Relaxed structures: P63/mcm Ta5N6(10-12) on P-6m2 WC(11-20)

1 cell of Ta5N6(10-12) on 5 of WC(11-20), with [1-210] along [1-100]; the film is strained by +3.1% and −2.8% in the plane and +0.0% along its normal. The learned potential PET-MAD placed the film on the substrate, for up to three pairs of terminations. DFT then relaxed up to 6 Å on each side of the interface, with the rest of the substrate held and the rest of the film rigid, and the same atoms of each slab alone.

The interface (40 C, 48 N, 40 Ta and 40 W atoms), relaxed in r2SCAN+rVV10:
168
Lattice="0 5.0315 0 -14.1644 0 0 0 0 38.4" pbc="T T F"
C -12.747 0.961 7.089
C -9.914 0.961 7.089
C -7.081 0.961 7.089
C -4.248 0.961 7.089
C -1.415 0.961 7.089
W -11.332 2.423 7.057
W -8.499 2.423 7.057
W -5.666 2.423 7.057
W -2.833 2.423 7.057
W 0 2.423 7.057
W -11.331 0.006 8.353
W -8.498 0.006 8.353
W -5.665 0.006 8.353
W -2.832 0.006 8.353
W 0.001 0.006 8.353
C -12.749 3.365 8.385
C -9.916 3.365 8.385
C -7.083 3.365 8.385
C -4.25 3.365 8.385
C -1.417 3.365 8.385
C -12.75 0.836 9.854
C -9.917 0.836 9.854
C -7.084 0.836 9.854
C -4.251 0.836 9.854
C -1.418 0.836 9.854
W -11.332 2.526 9.854
W -8.499 2.526 9.854
W -5.666 2.526 9.854
W -2.833 2.526 9.854
W 0 2.526 9.854
W -11.331 0 11.299
W -8.498 0 11.299
W -5.665 0 11.299
W -2.832 0 11.299
W 0.001 0 11.299
C -12.75 3.351 11.303
C -9.917 3.351 11.303
C -7.084 3.351 11.303
C -4.252 3.351 11.303
C -1.419 3.351 11.303
C -12.754 0.846 12.74
C -9.914 0.85 12.735
C -1.421 0.839 12.748
C -7.075 0.848 12.751
C -4.25 0.841 12.757
W -11.334 2.518 12.75
W -8.494 2.524 12.76
W -5.662 2.518 12.775
W -2.836 2.513 12.771
W -0.006 2.516 12.754
W -11.338 0.003 14.165
W -8.495 0.02 14.179
W -5.658 0.003 14.207
W -0.005 0.003 14.186
C -4.249 3.341 14.25
C -1.43 3.338 14.216
C -12.748 3.356 14.2
C -9.915 3.36 14.194
C -7.073 3.362 14.228
W -2.838 5.017 14.207
C -1.412 0.817 15.629
C -12.788 0.857 15.634
C -9.943 0.889 15.599
C -4.23 0.811 15.692
C -7.056 0.879 15.661
W -14.161 2.515 15.667
W -11.336 2.523 15.672
W -5.672 2.55 15.741
W -2.839 2.491 15.732
W -8.496 2.564 15.673
C -9.963 3.534 16.879
W -8.508 0.03 16.976
C -1.306 3.341 17.044
C -7.087 3.557 17.029
W -11.397 4.949 16.951
W -2.781 4.917 17.041
W -5.633 0.01 17.096
C -12.886 3.431 17.14
W -0.031 5.017 17.059
C -4.227 3.36 17.335
N -1.366 0.797 18.504
N -8.445 1.408 18.596
Ta -0.134 2.538 18.693
Ta -3.411 1.714 18.774
N -5.372 0.74 19.041
N -12.36 1.422 18.995
Ta -10.288 0.577 19.148
Ta -7.273 4.847 19.359
N -2.238 3.258 19.613
N -9.377 4.003 19.834
Ta -4.308 4.065 19.824
Ta -11.501 3.213 19.923
N -13.521 3.972 20.141
N -6.415 3.202 20.225
Ta -1.285 4.832 20.337
Ta -8.453 2.337 20.37
N -3.28 0.701 20.746
N -10.434 1.596 20.898
Ta -12.479 0.66 21.011
Ta -5.333 1.587 21.006
N -0.274 1.481 21.201
N -7.313 0.732 21.271
N -4.34 3.259 21.904
N -11.501 4.024 21.945
Ta -13.539 3.171 22.17
Ta -6.385 4.075 22.215
N -8.432 3.162 22.431
N -1.375 4.107 22.387
Ta -3.301 4.894 22.637
Ta -10.376 2.431 22.724
N -5.288 0.71 23.027
N -12.427 1.542 23.019
Ta -0.349 0.759 23.273
Ta -7.406 1.492 23.298
N -9.517 0.716 23.576
N -2.43 1.546 23.57
Ta -4.394 2.389 23.866
Ta -11.539 4.919 23.853
N -6.385 3.179 24.159
N -13.464 4.112 24.163
Ta -1.33 3.221 24.387
Ta -8.408 4.075 24.385
N -10.438 3.236 24.653
N -3.361 4.059 24.657
N -7.427 0.719 25.32
N -0.349 1.541 25.321
Ta -2.38 0.702 25.589
Ta -9.455 1.557 25.59
N -11.485 0.666 25.814
N -4.403 1.596 25.816
Ta -6.402 2.41 26.116
Ta -13.484 4.872 26.118
N -8.386 3.223 26.401
N -1.305 4.069 26.403
Ta -3.344 3.276 26.689
Ta -10.426 4.014 26.687
N -12.477 3.212 26.952
N -5.396 4.077 26.953
Ta -0.323 2.411 27.268
Ta -7.404 4.875 27.268
N -9.399 0.651 27.577
N -2.316 1.608 27.58
Ta -4.31 0.71 27.766
Ta -11.392 1.548 27.765
N -13.429 0.715 28.022
N -6.348 1.542 28.022
N -10.444 3.254 28.762
N -3.364 4.035 28.762
Ta -5.373 3.227 28.942
Ta -12.454 4.061 28.941
N -0.355 3.212 29.175
N -7.44 4.074 29.173
Ta -9.352 0.073 29.677
Ta -2.275 2.179 29.683
N -11.395 0.708 29.864
N -4.315 1.547 29.867
Ta -6.327 0.783 29.969
Ta -13.409 1.474 29.97
N -1.232 0.678 30.466
N -8.321 1.577 30.462
Ta -10.567 2.555 30.576
Ta -3.483 4.731 30.576
N -12.523 3.111 31
Ta -7.395 3.269 30.971
Ta -0.311 4.019 30.974
N -5.441 4.173 30.997
N -2.265 3.385 31.349
N -9.346 3.897 31.35

The strained slab of P63/mcm Ta5N6(10-12) alone (48 N and 40 Ta atoms), relaxed in r2SCAN+rVV10:
88
Lattice="0 5.0315 0 -14.1644 0 0 0 0 25.92" pbc="T T F"
N -1.118 0.698 6.495
N -8.201 1.008 6.493
N -5.091 0.339 6.973
Ta -10.14 0.448 6.986
Ta -3.056 1.258 6.987
N -12.174 1.367 6.975
Ta -14.051 1.956 7.335
Ta -6.968 4.782 7.333
N -2.177 2.962 7.515
N -9.26 3.776 7.514
Ta -11.245 2.986 8.012
Ta -4.162 3.752 8.011
N -6.296 2.952 8.124
N -13.378 3.786 8.126
Ta -8.389 2.171 8.261
Ta -1.306 4.567 8.263
N -3.133 0.496 8.822
N -10.215 1.21 8.821
Ta -12.254 0.397 9.007
Ta -5.171 1.31 9.005
N -7.172 0.474 9.16
N -0.09 1.233 9.163
N -4.234 2.976 9.938
N -11.317 3.762 9.939
Ta -13.341 2.949 10.175
Ta -6.259 3.789 10.173
N -8.261 2.906 10.343
N -1.179 3.833 10.345
Ta -10.178 2.136 10.62
Ta -3.097 4.603 10.621
N -5.148 0.447 10.995
N -12.23 1.259 10.997
Ta -0.166 0.489 11.254
Ta -7.247 1.218 11.251
N -9.331 0.442 11.548
N -2.251 1.266 11.548
Ta -4.226 2.118 11.854
Ta -11.307 4.622 11.855
N -6.202 2.902 12.132
N -13.281 3.834 12.136
Ta -1.147 2.943 12.36
Ta -8.225 3.797 12.358
N -10.255 2.958 12.625
N -3.178 3.782 12.63
N -7.244 0.442 13.293
N -0.166 1.263 13.294
Ta -2.196 0.424 13.562
Ta -9.271 1.279 13.563
N -11.302 0.389 13.786
N -4.22 1.318 13.788
Ta -6.219 2.132 14.088
Ta -13.301 4.595 14.091
N -8.203 2.945 14.373
N -1.122 3.791 14.376
Ta -3.161 2.998 14.661
Ta -10.243 3.736 14.659
N -12.294 2.935 14.924
N -5.213 3.8 14.926
Ta -0.14 2.133 15.24
Ta -7.221 4.597 15.241
N -9.216 0.373 15.55
N -2.133 1.331 15.552
Ta -4.127 0.433 15.739
Ta -11.209 1.27 15.738
N -13.246 0.438 15.995
N -6.165 1.265 15.995
N -10.261 2.976 16.735
N -3.181 3.758 16.735
Ta -5.19 2.949 16.915
Ta -12.271 3.784 16.914
N -0.172 2.934 17.148
N -7.257 3.796 17.145
Ta -9.169 4.827 17.65
Ta -2.091 1.901 17.655
N -11.212 0.431 17.836
N -4.132 1.27 17.839
Ta -6.144 0.505 17.942
Ta -13.225 1.196 17.943
N -1.049 0.4 18.439
N -8.138 1.3 18.435
Ta -10.384 2.277 18.548
Ta -3.3 4.453 18.549
Ta -7.212 2.992 18.944
Ta -0.128 3.741 18.946
N -12.34 2.833 18.973
N -5.258 3.896 18.97
N -2.082 3.107 19.322
N -9.163 3.619 19.323
